Relaxed structures from a DFT study of interstitial H in amorphous In-Ga oxide (In:Ga = 1:1)

They can include metastable forms and reference structures, such as a clean host or a free molecule. Learned potentials proposed many of the starting structures, and made any amorphous part.

A periodic cell (Ga36HIn36O108, charge +1), relaxed in HSE06:
181
Lattice="13.3057 0 0 0 13.3057 0 0 0 13.3057" pbc="T T T"
O 2.413 2.641 0.027
In 11.008 12.88 0.002
In 8.695 6.255 0.061
O 11.604 10.833 0.079
O 10.228 7.67 0.281
O 5.261 2.679 0.53
O 2.18 5.85 0.492
In 0.529 1.606 0.563
O 8.032 4.227 0.721
In 5.948 8.312 0.725
Ga 11.863 4.097 0.794
O 6.634 6.279 0.84
O 6.015 10.398 0.892
Ga 9.057 2.761 0.953
In 2.872 7.613 1.087
Ga 7.881 0.013 1.295
O 12.574 5.675 1.332
Ga 2.246 11.013 1.324
Ga 3.602 2.792 1.443
O 9.451 12.457 1.411
O 12.039 0.607 1.483
In 12.925 9.64 1.523
O 1.808 9.248 1.609
O 9.333 9.626 1.805
O 8.016 1.709 1.971
O 13.269 3.197 1.956
O 10.537 3.416 1.984
In 1.163 5.013 2.027
O 0.545 11.399 2.03
O 1.272 0.754 2.336
O 4.545 7.917 2.311
O 9.21 6.296 2.41
O 6.454 12.997 2.362
O 4.048 1.371 2.537
H 10.948 2.676 2.457
Ga 9.914 8.022 2.503
O 3.472 11.799 2.48
In 7.099 5.301 2.628
O 11.802 8.23 2.615
O 2.852 3.934 2.654
Ga 9.712 11.181 2.709
Ga 12.763 12.698 2.653
In 6.068 1.802 2.829
In 5.538 11.207 2.865
O 5.585 3.893 3.056
Ga 2.832 0.13 3.152
O 11.424 11.41 3.318
O 1.043 6.656 3.393
O 8.289 3.939 3.733
O 6.234 9.374 3.717
In 0.068 2.012 3.77
In 10.059 4.899 3.899
Ga 12.618 7.13 3.851
Ga 4.054 4.351 4.001
O 8.362 11.306 3.959
Ga 5.094 7.791 4.07
O 11.949 5.46 4.194
O 6.551 6.61 4.249
O 12.721 0.123 4.334
O 9.305 8.48 4.282
O 3.737 6.128 4.426
Ga 7.812 9.61 4.599
O 6.875 1.543 4.739
O 11.562 2.863 4.725
O 2.364 0.365 4.878
Ga 2.083 6.697 4.944
O 5.773 12.122 4.87
O 1.096 3.257 5.004
In 7.71 12.993 5.033
Ga 11.511 12.058 5.152
Ga 7.671 3.094 5.25
O 12.097 7.959 5.44
O 10.068 13.3 5.363
O 4.029 3.261 5.476
O 1.58 8.421 5.531
O 9.069 5.71 5.676
O 4.454 8.37 5.74
Ga 10.455 8.712 5.738
Ga 10.646 1.684 5.793
In 12.906 4.421 5.846
Ga 7.255 6.007 5.822
O 10.514 10.532 5.84
O 3.009 11.135 5.945
O 6.612 4.298 6.144
In 2.456 2.075 6.163
O 0.982 5.986 6.23
Ga 2.962 9.381 6.189
O 9.096 2.626 6.269
O 7.839 9.713 6.414
O 12.767 11.796 6.479
In 4.647 12.257 6.522
In 1.426 12.502 6.504
In 0.168 7.827 7.046
O 0.82 1.152 7.124
O 7.882 12.817 7.104
In 4.851 4.006 7.24
O 11.557 5.371 7.203
O 3.292 0.274 7.341
Ga 9.852 5.974 7.307
O 9.757 7.839 7.298
In 9.248 11.28 7.263
O 6.825 6.881 7.4
O 11.278 2.029 7.546
O 3.772 5.727 7.658
In 4.652 7.547 7.742
O 0.281 3.898 7.985
Ga 7.646 8.697 7.971
O 2.888 8.804 7.994
O 3.14 3.025 8.13
Ga 13.024 2.107 8.171
O 12.282 9.136 8.208
Ga 12.542 11.05 8.241
O 1.158 11.109 8.191
In 9.473 2.777 8.323
O 5.598 11.874 8.352
O 5.831 9.048 8.469
O 9.037 4.874 8.61
O 10.825 11.746 8.596
In 2.133 4.888 8.679
Ga 6.947 13.237 8.664
O 5.497 1.163 8.886
Ga 12.354 5.367 8.864
O 0.554 6.503 8.862
O 8.833 9.988 8.87
O 5.991 4.178 9.023
O 7.907 1.71 9.054
In 3.428 1.17 9.217
Ga 2.083 9.952 9.224
In 10.454 8.475 9.252
In 7.225 5.797 9.437
Ga 5.268 10.478 9.463
O 8.165 7.708 9.632
Ga 6.357 2.553 9.695
O 10.991 6.487 9.721
O 13.019 1.375 9.843
O 3.535 10.661 10.143
O 12.094 4.118 10.213
O 7.819 12.672 10.192
O 2.834 6.534 10.312
In 9.64 11.468 10.334
O 12.975 11.594 10.29
O 9.883 2.742 10.435
O 5.75 6.969 10.497
Ga 1.17 7.23 10.527
O 1.046 9.035 10.47
O 2.281 13.232 10.522
O 1.797 3.936 10.682
Ga 0.442 13.189 10.681
In 10.056 4.856 10.782
O 4.123 2.139 11.001
Ga 6.978 8.319 10.956
O 10.777 9.567 11.003
O 6.223 10.001 10.953
In 8.575 1.089 11.273
In 11.574 1.865 11.287
O 10.435 13.248 11.304
Ga 0.185 4.364 11.402
O 8.034 5.31 11.446
O 6.85 2.493 11.491
Ga 4.227 6.582 11.491
Ga 3.197 11.91 11.517
O 0.105 6.183 11.615
In 12.772 10.075 11.617
Ga 3.176 3.486 11.82
O 4.5 4.802 12.033
O 4.863 12.527 11.963
O 8.706 11.098 12.197
O 13.018 0.47 12.306
In 5.379 1.157 12.402
In 6.658 11.394 12.433
O 7.705 8.243 12.649
O 12.736 3.204 12.659
In 6.401 4.275 12.715
O 10.654 5.089 12.817
O 4.266 7.854 12.805
O 7.24 0.148 12.873
O 2.124 11.429 12.865
O 9.865 1.776 12.975
O 13.092 8.614 13.029
In 9.713 9.574 13
In 12.059 6.859 13.06

A periodic cell (Ga36HIn36O108, charge +1), relaxed in r2SCAN:
181
Lattice="13.3057 0 0 0 13.3057 0 0 0 13.3057" pbc="T T T"
O 10.198 1.964 0.051
In 8.739 6.227 0.106
O 11.628 10.692 0.071
O 10.266 7.669 0.322
In 0.556 1.598 0.532
O 2.212 5.806 0.455
O 5.281 2.7 0.565
H 10.815 1.573 0.726
In 5.962 8.316 0.711
O 8.026 4.218 0.758
O 6.623 6.276 0.801
O 6.026 10.407 0.844
Ga 11.824 4.074 0.87
In 2.878 7.587 1.065
Ga 7.923 0.014 1.277
Ga 9.123 2.908 1.338
O 12.598 5.674 1.327
Ga 2.246 10.998 1.299
O 12.016 0.568 1.414
Ga 3.592 2.818 1.422
O 9.495 12.451 1.368
In 12.956 9.574 1.521
O 1.834 9.231 1.63
O 9.308 9.624 1.799
O 0.011 3.182 1.926
O 8.041 1.669 2.038
In 1.166 5.024 2.028
O 0.532 11.383 1.974
O 10.589 3.603 2.131
O 6.41 13.007 2.235
O 1.216 0.693 2.319
O 4.555 7.904 2.295
O 9.173 6.307 2.405
O 3.467 11.799 2.443
O 4.009 1.372 2.499
Ga 9.91 8.015 2.499
O 2.862 3.952 2.641
In 7.116 5.33 2.635
O 11.8 8.227 2.641
Ga 12.814 12.721 2.637
Ga 9.727 11.18 2.687
In 6.042 1.799 2.801
In 5.538 11.21 2.821
Ga 2.804 0.125 3.12
O 5.597 3.906 3.051
O 11.439 11.42 3.3
O 1.074 6.673 3.404
In 13.17 2.096 3.734
O 8.288 3.897 3.705
O 6.241 9.372 3.676
In 10.147 4.774 3.858
Ga 12.638 7.137 3.866
O 8.35 11.327 3.916
Ga 4.069 4.357 3.99
Ga 5.096 7.794 4.061
O 12.007 5.47 4.234
O 6.572 6.638 4.249
O 12.696 0.155 4.322
O 9.305 8.484 4.281
O 3.767 6.135 4.42
Ga 7.813 9.62 4.571
O 6.811 1.542 4.737
O 5.764 12.134 4.816
O 2.427 0.317 4.871
O 11.507 2.926 4.89
O 1.062 3.27 4.929
Ga 2.111 6.681 4.962
In 7.708 13.012 5.014
Ga 11.502 12.062 5.128
Ga 7.646 3.086 5.229
O 4.017 3.236 5.442
O 10.05 13.293 5.383
O 12.114 7.977 5.457
O 1.576 8.402 5.536
O 9.087 5.651 5.643
O 4.477 8.375 5.74
Ga 10.461 8.718 5.73
Ga 7.276 6.003 5.807
O 10.5 10.54 5.823
Ga 10.587 1.677 5.878
In 12.923 4.438 5.889
O 2.975 11.116 5.924
In 2.397 2.078 6.094
O 6.601 4.304 6.123
Ga 2.971 9.364 6.178
O 9.007 2.572 6.325
O 1.08 5.944 6.302
O 7.817 9.75 6.388
In 4.595 12.299 6.449
O 12.747 11.774 6.466
In 1.397 12.496 6.486
O 0.728 1.167 7.04
In 0.17 7.809 7.073
O 7.866 12.865 7.095
In 4.85 3.959 7.22
O 11.601 5.502 7.225
In 9.229 11.312 7.238
O 3.203 0.252 7.334
Ga 9.852 5.966 7.263
O 9.716 7.84 7.28
O 6.858 6.875 7.393
O 11.2 1.998 7.646
O 3.795 5.715 7.612
In 4.67 7.535 7.758
Ga 7.671 8.69 7.929
O 0.227 3.887 7.991
O 2.885 8.796 7.99
O 3.086 3.02 8.081
Ga 12.984 2.092 8.168
O 12.259 9.145 8.222
Ga 12.517 11.055 8.248
O 1.137 11.151 8.234
O 5.548 11.894 8.302
In 9.39 2.771 8.383
O 5.857 9.055 8.444
In 2.108 4.911 8.587
O 9.072 4.881 8.623
O 10.809 11.81 8.585
Ga 6.882 13.252 8.624
O 5.44 1.211 8.746
O 8.834 9.998 8.847
Ga 12.331 5.378 8.914
O 0.544 6.505 8.875
O 5.969 4.181 9.02
O 7.821 1.711 9.13
In 3.376 1.172 9.183
Ga 2.096 9.961 9.205
In 10.43 8.452 9.252
In 7.226 5.788 9.429
Ga 5.287 10.49 9.423
O 8.194 7.705 9.624
O 13.036 1.35 9.838
Ga 6.186 2.552 9.761
O 11.019 6.499 9.81
O 3.554 10.665 10.127
O 12.068 4.073 10.226
O 7.746 12.613 10.154
O 2.864 6.53 10.268
In 9.634 11.467 10.312
O 12.888 11.583 10.313
O 1.072 9.023 10.449
O 5.751 6.992 10.458
Ga 1.202 7.214 10.531
O 2.283 13.24 10.542
O 9.817 2.716 10.564
O 1.801 3.902 10.63
Ga 0.442 13.146 10.665
In 10.036 4.859 10.81
O 4.212 2.18 10.92
Ga 6.994 8.329 10.931
O 6.242 10.014 10.924
O 10.763 9.557 10.998
In 8.477 1.069 11.183
In 11.598 1.882 11.292
O 10.35 0.034 11.382
Ga 0.204 4.328 11.4
O 6.828 2.506 11.519
O 8.013 5.317 11.454
Ga 4.24 6.588 11.468
Ga 3.214 11.899 11.508
O 0.141 6.145 11.594
In 12.795 9.99 11.592
Ga 3.196 3.5 11.762
O 4.513 4.806 12.004
O 4.875 12.55 11.955
O 8.755 11.141 12.202
O 13.011 0.414 12.292
In 6.687 11.42 12.393
In 5.372 1.169 12.461
O 7.739 8.26 12.625
O 12.755 3.196 12.673
In 6.416 4.306 12.737
O 7.3 0.194 12.842
O 10.659 5.111 12.812
O 4.271 7.868 12.776
O 2.115 11.39 12.828
In 12.072 6.822 13.027
O 13.188 8.542 13.012
In 9.661 9.521 12.976
In 11.107 12.683 13.244
O 2.461 2.597 13.267

A periodic cell (Ga36HIn36O108, charge +1), relaxed in HSE06:
181
Lattice="13.3057 0 0 0 13.3057 0 0 0 13.3057" pbc="T T T"
O 10.211 1.974 0.07
In 8.724 6.23 0.101
O 11.624 10.699 0.052
O 10.248 7.666 0.304
In 0.553 1.603 0.543
O 5.27 2.673 0.537
O 2.215 5.842 0.474
H 10.819 1.573 0.74
O 8.013 4.226 0.743
In 5.963 8.313 0.707
O 6.637 6.292 0.822
Ga 11.818 4.07 0.869
O 6.03 10.398 0.857
In 2.895 7.606 1.07
Ga 7.917 0.028 1.254
Ga 9.117 2.923 1.329
O 12.606 5.661 1.305
Ga 2.241 11.014 1.311
O 12.019 0.556 1.409
Ga 3.602 2.807 1.427
O 9.482 12.457 1.357
In 12.961 9.57 1.497
O 1.83 9.24 1.594
O 9.328 9.638 1.792
O 0.006 3.18 1.933
O 8.016 1.688 1.999
In 1.171 5.028 2.011
O 0.518 11.369 1.986
O 10.57 3.632 2.126
O 6.42 13.006 2.231
O 1.218 0.686 2.312
O 4.562 7.923 2.297
O 9.168 6.328 2.407
O 4.015 1.377 2.524
Ga 9.911 8.031 2.496
O 3.463 11.803 2.465
O 2.858 3.953 2.63
In 7.093 5.33 2.633
O 11.804 8.229 2.621
Ga 12.81 12.719 2.642
Ga 9.721 11.197 2.684
In 6.046 1.791 2.81
In 5.539 11.226 2.825
O 5.583 3.897 3.039
Ga 2.8 0.133 3.135
O 11.422 11.446 3.312
O 1.055 6.667 3.394
In 13.176 2.099 3.739
O 8.277 3.923 3.705
O 6.233 9.4 3.7
In 10.122 4.821 3.831
Ga 12.625 7.137 3.859
O 8.358 11.337 3.927
Ga 4.056 4.357 3.983
Ga 5.101 7.81 4.059
O 11.974 5.484 4.242
O 6.557 6.635 4.246
O 12.691 0.17 4.312
O 9.308 8.507 4.275
O 3.746 6.132 4.419
Ga 7.814 9.635 4.578
O 6.857 1.544 4.719
O 5.768 12.157 4.823
O 2.402 0.328 4.88
O 11.526 2.924 4.887
Ga 2.091 6.687 4.947
O 1.049 3.247 4.959
In 7.716 13.011 5.027
Ga 11.499 12.081 5.134
Ga 7.66 3.097 5.231
O 10.056 0.008 5.386
O 12.105 7.989 5.441
O 3.997 3.259 5.452
O 1.575 8.403 5.548
O 9.074 5.655 5.649
O 4.459 8.378 5.73
Ga 10.455 8.726 5.73
Ga 7.268 6.001 5.803
O 10.509 10.548 5.841
Ga 10.595 1.694 5.872
In 12.911 4.436 5.879
O 2.98 11.124 5.938
In 2.404 2.076 6.106
O 6.586 4.304 6.106
Ga 2.96 9.373 6.183
O 9.022 2.594 6.327
O 1.028 5.964 6.261
O 7.832 9.73 6.396
O 12.754 11.802 6.467
In 4.606 12.281 6.456
In 1.41 12.504 6.506
O 0.781 1.16 7.108
In 0.15 7.799 7.052
O 7.876 12.83 7.092
In 4.836 3.998 7.21
O 11.589 5.463 7.226
O 3.249 0.262 7.33
Ga 9.851 5.958 7.265
O 9.732 7.828 7.277
In 9.238 11.289 7.256
O 6.843 6.87 7.385
O 11.217 2.009 7.638
O 3.777 5.726 7.648
In 4.665 7.541 7.725
Ga 7.663 8.68 7.938
O 0.248 3.889 7.996
O 2.913 8.817 7.992
O 3.117 3.023 8.098
Ga 12.996 2.1 8.182
O 12.264 9.133 8.209
Ga 12.521 11.045 8.229
O 1.134 11.13 8.218
O 5.566 11.86 8.291
In 9.422 2.779 8.381
O 5.851 9.032 8.458
In 2.118 4.888 8.641
O 9.066 4.873 8.623
O 10.814 11.777 8.601
Ga 6.898 13.216 8.622
O 5.469 1.156 8.827
O 8.843 9.977 8.848
Ga 12.337 5.377 8.906
O 0.553 6.496 8.867
O 5.992 4.169 8.991
O 7.86 1.705 9.1
In 3.397 1.171 9.184
In 10.436 8.445 9.241
Ga 2.093 9.957 9.209
In 7.224 5.785 9.434
Ga 5.274 10.472 9.425
O 8.176 7.696 9.617
Ga 6.253 2.546 9.716
O 13.014 1.349 9.848
O 11.005 6.492 9.784
O 3.547 10.669 10.129
O 7.796 12.613 10.128
O 12.066 4.084 10.222
O 2.851 6.515 10.302
In 9.638 11.448 10.319
O 12.921 11.582 10.321
O 1.066 9.015 10.444
O 5.758 6.969 10.481
Ga 1.192 7.208 10.529
O 2.286 13.235 10.521
O 9.831 2.708 10.568
O 1.794 3.912 10.659
Ga 0.447 13.157 10.672
In 10.04 4.858 10.808
O 4.172 2.157 10.945
Ga 6.984 8.321 10.93
O 6.236 10.01 10.923
O 10.76 9.548 10.985
In 8.489 1.054 11.163
In 11.597 1.872 11.308
O 10.351 0.027 11.408
Ga 0.186 4.336 11.405
O 8.015 5.303 11.449
O 6.833 2.491 11.488
Ga 4.241 6.572 11.482
Ga 3.218 11.911 11.508
O 0.119 6.152 11.591
In 12.777 9.985 11.571
Ga 3.19 3.485 11.783
O 4.517 4.79 12.018
O 4.886 12.541 11.957
O 8.732 11.105 12.183
O 13.023 0.434 12.298
In 5.379 1.162 12.421
In 6.675 11.397 12.408
O 7.727 8.255 12.622
O 12.743 3.201 12.675
In 6.42 4.275 12.718
O 7.301 0.18 12.817
O 10.649 5.121 12.803
O 4.283 7.856 12.785
O 2.145 11.432 12.851
In 12.058 6.82 13.033
O 13.146 8.548 12.996
In 9.662 9.52 12.975
O 2.445 2.61 13.293
In 11.112 12.682 13.255

A periodic cell (Ga36HIn36O108, charge +1), relaxed in r2SCAN:
181
Lattice="13.3057 0 0 0 13.3057 0 0 0 13.3057" pbc="T T T"
O 2.409 2.709 0.036
In 8.735 6.203 0.115
O 11.576 10.806 0.069
O 10.238 7.667 0.289
O 2.228 5.829 0.447
In 0.568 1.64 0.565
O 5.239 2.691 0.557
O 8.01 4.199 0.734
In 5.976 8.342 0.742
O 6.637 6.304 0.826
Ga 11.815 4.052 0.88
O 6.031 10.441 0.871
Ga 9.117 2.77 1.082
In 2.885 7.61 1.056
O 12.075 0.52 1.217
O 12.584 5.659 1.302
Ga 2.244 11.006 1.343
Ga 7.814 0.041 1.354
Ga 3.588 2.844 1.466
In 12.885 9.633 1.512
O 9.379 12.482 1.526
O 1.801 9.245 1.564
O 9.29 9.604 1.802
O 7.98 1.725 2.026
O 13.3 3.208 1.953
O 10.519 3.477 2.002
In 1.165 5.043 2.001
O 0.537 11.393 2.005
O 1.195 0.72 2.344
O 4.533 7.944 2.303
O 9.197 6.267 2.39
O 6.386 13.024 2.411
Ga 9.89 7.99 2.501
O 3.445 11.813 2.499
Ga 12.749 12.736 2.549
O 3.981 1.396 2.561
In 7.132 5.305 2.631
O 11.779 8.215 2.616
O 2.818 3.96 2.69
Ga 9.696 11.135 2.735
In 6.021 1.844 2.852
In 5.512 11.196 2.864
O 5.553 3.935 3.035
Ga 2.769 0.145 3.168
O 11.435 11.383 3.265
O 1.05 6.683 3.381
O 8.253 3.897 3.746
O 6.241 9.347 3.667
In 13.235 2.078 3.753
In 10.159 4.641 3.793
Ga 12.602 7.109 3.838
Ga 4.046 4.385 4.011
O 8.355 11.297 3.983
Ga 5.084 7.781 4.065
O 12.564 0.181 4.229
O 11.984 5.43 4.194
O 6.556 6.619 4.244
O 9.293 8.475 4.278
O 3.746 6.167 4.425
Ga 7.791 9.595 4.59
O 6.788 1.549 4.789
O 2.223 0.378 4.875
O 11.495 2.91 4.852
Ga 2.079 6.712 4.939
O 5.776 12.058 4.867
O 1.031 3.218 5.048
In 7.675 13.007 5.01
Ga 11.521 12.051 5.101
Ga 7.652 3.081 5.27
O 12.106 7.94 5.439
O 10.046 13.25 5.445
O 4.008 3.265 5.459
O 1.571 8.438 5.514
O 9.099 5.655 5.612
O 4.481 8.396 5.74
Ga 10.465 8.706 5.715
Ga 7.295 6.005 5.797
O 10.55 10.524 5.82
Ga 10.621 1.644 5.867
In 12.894 4.446 5.898
O 3.036 11.134 5.957
In 2.421 2.077 6.167
O 6.621 4.31 6.163
Ga 2.968 9.377 6.182
O 9.048 2.558 6.314
O 1.04 5.971 6.269
O 7.823 9.749 6.398
O 12.784 11.836 6.443
In 4.704 12.225 6.548
In 1.464 12.498 6.542
In 0.175 7.826 7.057
O 7.801 12.819 7.104
In 4.852 3.995 7.228
O 11.588 5.475 7.238
Ga 9.849 5.981 7.229
In 9.249 11.331 7.197
O 3.347 0.301 7.261
O 9.726 7.85 7.272
O 0.892 1.122 7.371
O 6.856 6.896 7.38
O 11.265 2.008 7.631
O 3.786 5.736 7.636
In 4.673 7.551 7.743
Ga 7.666 8.719 7.945
O 0.247 3.911 8.033
O 2.865 8.77 7.983
O 3.122 3.053 8.115
O 12.26 9.156 8.193
O 1.155 11.089 8.193
Ga 12.525 11.061 8.199
Ga 13.007 2.126 8.275
In 9.432 2.806 8.347
O 5.848 9.075 8.442
O 5.553 11.91 8.439
O 10.823 11.816 8.542
O 9.06 4.924 8.595
In 2.126 4.927 8.653
Ga 6.929 13.255 8.69
O 5.485 1.21 8.838
O 8.839 10.036 8.837
Ga 12.341 5.399 8.92
O 0.548 6.526 8.882
O 5.982 4.198 9.026
O 7.89 1.691 9.095
In 3.418 1.186 9.161
In 10.432 8.484 9.23
Ga 2.082 9.917 9.22
In 7.218 5.822 9.405
Ga 5.287 10.461 9.488
O 8.197 7.731 9.623
Ga 6.33 2.573 9.705
O 11.04 6.543 9.812
O 13.001 1.421 10.01
O 12.049 4.094 10.233
O 3.552 10.538 10.189
O 12.914 11.601 10.246
O 7.799 12.667 10.241
O 2.843 6.548 10.299
In 9.666 11.507 10.294
O 2.338 13.1 10.323
O 9.754 2.829 10.465
O 5.745 7.019 10.453
O 1.026 9.033 10.477
Ga 0.503 13.155 10.524
Ga 1.173 7.223 10.558
O 1.778 3.921 10.662
In 10.004 4.938 10.777
O 6.312 10.027 10.945
O 4.066 2.123 10.999
Ga 7.009 8.319 10.957
O 10.727 9.598 10.981
O 10.522 0.016 11.264
In 8.512 1.122 11.31
In 11.43 1.979 11.305
Ga 0.169 4.307 11.413
O 7.989 5.36 11.445
O 6.793 2.502 11.502
Ga 4.241 6.605 11.477
Ga 3.233 11.882 11.462
O 0.13 6.13 11.623
In 12.73 10.064 11.593
Ga 3.168 3.518 11.806
O 4.882 12.521 11.911
O 4.507 4.816 11.994
O 8.849 11.278 12.283
O 0.452 0.116 12.39
In 5.321 1.166 12.423
In 6.722 11.438 12.409
O 7.744 8.31 12.647
O 12.701 3.101 12.663
In 6.395 4.295 12.733
H 1.032 12.669 12.734
O 10.66 5.088 12.787
O 4.295 7.888 12.783
O 7.204 0.179 12.916
O 2.143 11.519 12.873
O 9.793 1.747 12.998
In 12.047 6.832 13.022
O 13.095 8.597 13.003
In 9.664 9.548 12.98
In 10.759 12.789 13.296

A periodic cell (Ga36HIn36O108, charge +1), relaxed in HSE06:
181
Lattice="13.3057 0 0 0 13.3057 0 0 0 13.3057" pbc="T T T"
In 10.779 12.775 0.005
O 2.402 2.723 0.062
In 8.724 6.201 0.113
O 11.571 10.798 0.057
O 10.223 7.658 0.265
O 5.231 2.671 0.532
O 2.227 5.863 0.469
In 0.574 1.645 0.581
O 7.994 4.207 0.722
In 5.979 8.337 0.739
Ga 11.814 4.045 0.872
O 6.66 6.325 0.854
O 6.034 10.427 0.887
Ga 9.106 2.782 1.067
In 2.904 7.628 1.063
O 12.091 0.504 1.214
Ga 7.809 0.051 1.328
O 12.594 5.643 1.277
Ga 2.24 11.021 1.352
Ga 3.602 2.84 1.474
O 1.804 9.255 1.528
In 12.894 9.622 1.487
O 9.366 12.477 1.499
O 9.31 9.611 1.796
O 7.962 1.732 1.995
O 13.3 3.208 1.957
O 10.505 3.493 1.986
In 1.17 5.049 1.991
O 0.524 11.375 2.012
O 4.542 7.956 2.307
O 1.199 0.719 2.351
O 9.202 6.279 2.393
O 6.373 13.027 2.369
Ga 9.892 8 2.504
O 3.441 11.817 2.517
O 3.987 1.407 2.584
In 7.115 5.307 2.633
O 11.783 8.218 2.6
Ga 12.754 12.732 2.559
O 2.822 3.97 2.68
Ga 9.689 11.148 2.729
In 6.026 1.83 2.86
In 5.516 11.215 2.872
O 5.546 3.922 3.033
Ga 2.771 0.154 3.183
O 11.414 11.414 3.278
O 1.033 6.68 3.377
O 8.249 3.921 3.743
O 6.226 9.379 3.702
In 13.228 2.084 3.753
In 10.146 4.667 3.768
Ga 12.592 7.114 3.836
Ga 4.04 4.386 4.008
O 8.353 11.312 3.982
Ga 5.086 7.795 4.067
O 12.575 0.191 4.226
O 11.956 5.446 4.198
O 6.543 6.619 4.245
O 9.292 8.498 4.275
O 3.728 6.165 4.425
Ga 7.792 9.614 4.598
O 6.836 1.548 4.77
O 11.499 2.92 4.837
O 2.241 0.375 4.895
Ga 2.063 6.718 4.929
O 5.784 12.1 4.871
In 7.699 13.009 5.038
O 1.009 3.193 5.072
Ga 11.514 12.071 5.107
Ga 7.661 3.095 5.267
O 12.094 7.956 5.427
O 10.053 13.28 5.429
O 3.983 3.289 5.473
O 1.569 8.436 5.534
O 9.084 5.657 5.623
O 4.46 8.394 5.736
Ga 10.455 8.717 5.717
Ga 7.285 6.004 5.797
O 10.547 10.535 5.834
Ga 10.623 1.668 5.857
In 12.882 4.446 5.885
O 3.033 11.141 5.979
O 6.599 4.31 6.142
In 2.421 2.076 6.178
O 0.994 5.986 6.233
Ga 2.958 9.384 6.194
O 9.058 2.585 6.31
O 7.838 9.732 6.407
O 12.785 11.85 6.444
In 4.696 12.234 6.54
In 1.464 12.506 6.555
In 0.152 7.814 7.04
O 7.841 12.802 7.111
In 4.837 4.029 7.223
O 11.577 5.439 7.238
Ga 9.848 5.972 7.233
In 9.256 11.302 7.228
O 3.367 0.314 7.271
O 9.742 7.84 7.272
O 0.911 1.122 7.392
O 6.84 6.889 7.378
O 11.274 2.021 7.619
O 3.771 5.745 7.67
In 4.667 7.556 7.722
O 0.261 3.909 8.041
Ga 7.658 8.707 7.954
O 2.891 8.792 7.992
O 3.142 3.054 8.129
O 12.263 9.142 8.184
Ga 12.528 11.048 8.186
O 1.148 11.079 8.186
Ga 13.012 2.126 8.278
In 9.449 2.81 8.339
O 5.586 11.884 8.4
O 5.844 9.054 8.457
O 9.052 4.915 8.596
O 10.831 11.782 8.564
In 2.132 4.906 8.697
Ga 6.95 13.24 8.685
O 8.845 10.012 8.848
O 5.499 1.161 8.918
Ga 12.345 5.39 8.912
O 0.553 6.513 8.875
O 5.995 4.188 9.004
O 7.901 1.702 9.05
In 3.432 1.19 9.168
In 10.435 8.473 9.225
Ga 2.079 9.92 9.224
In 7.214 5.817 9.411
Ga 5.282 10.46 9.476
O 8.179 7.72 9.619
Ga 6.364 2.568 9.675
O 11.024 6.527 9.787
O 12.98 1.409 10.01
O 12.047 4.096 10.231
O 3.548 10.563 10.178
O 7.858 12.686 10.212
O 2.832 6.53 10.33
In 9.672 11.492 10.308
O 12.946 11.597 10.266
O 2.342 13.108 10.318
O 9.767 2.813 10.453
O 5.749 6.999 10.473
O 1.027 9.023 10.472
Ga 0.51 13.162 10.538
Ga 1.164 7.214 10.554
O 1.773 3.924 10.692
In 10.004 4.927 10.772
O 6.3 10.031 10.937
O 4.039 2.106 11.024
Ga 6.995 8.321 10.951
O 10.73 9.585 10.971
O 10.531 0.001 11.3
In 8.524 1.113 11.306
In 11.425 1.968 11.312
Ga 0.154 4.308 11.416
O 7.993 5.343 11.442
O 6.8 2.489 11.479
Ga 4.243 6.591 11.488
Ga 3.238 11.896 11.463
O 0.111 6.131 11.618
In 12.717 10.052 11.576
Ga 3.166 3.506 11.829
O 4.889 12.514 11.921
O 4.513 4.804 12.01
O 8.817 11.231 12.26
O 0.491 0.141 12.399
In 5.333 1.157 12.396
In 6.706 11.411 12.43
O 7.727 8.31 12.638
O 12.692 3.093 12.663
In 6.401 4.262 12.712
H 1.069 12.696 12.737
O 10.653 5.091 12.774
O 4.307 7.874 12.792
O 7.208 0.161 12.888
O 2.171 11.555 12.892
O 9.782 1.764 12.985
In 12.035 6.825 13.024
O 13.064 8.594 12.987
In 9.66 9.539 12.977
